Relaxed surfaces of HoYCl6 (F222)

Miller indices refer to the conventional cell with roughly a = 7.5 Å, b = 10.9 Å, c = 23.5 Å. A slab's termination, or an adsorbate's site, needn't be the most stable one. Unless it was free, the lattice is the bulk crystal's, which may come from another functional.

A (101) slab (24 Cl, 4 Ho and 4 Y atoms), relaxed in r2SCAN+rVV10 with the first 16 atoms held:
32
Lattice="11.0286 0 0 0 12.4553 0 0 0 22.2535" pbc="T T F"
Ho 5.514 2.958 9.936
Y 8.271 9.203 9.941
Cl 2.903 3.144 9.968
Cl 8.125 3.129 10.015
Cl 5.643 9.393 10.019
Cl 10.9 9.404 9.986
Cl 5.514 0.579 11.038
Cl 8.271 6.805 11.045
Cl 0 0.524 11.216
Cl 2.757 6.754 11.208
Cl 0.129 4.165 12.235
Cl 2.611 10.429 12.239
Cl 5.386 4.155 12.268
Y 2.757 4.355 12.312
Cl 8.418 10.414 12.285
Ho 0 10.601 12.318
Cl 5.549 1.589 7.703
Cl 8.249 7.815 7.696
Cl 3.201 11.142 7.923
Cl 10.639 4.895 7.971
Cl 5.815 5.102 8.433
Cl 7.949 11.341 8.393
Y 8.426 5.449 8.835
Ho 5.377 11.698 8.841
Ho 10.892 1.86 13.413
Y 2.912 8.109 13.419
Cl 0.301 8.457 13.82
Cl 2.435 2.217 13.86
Cl 8.715 2.416 14.33
Cl 5.125 8.664 14.282
Cl 2.735 5.743 14.558
Cl 0.034 11.969 14.551
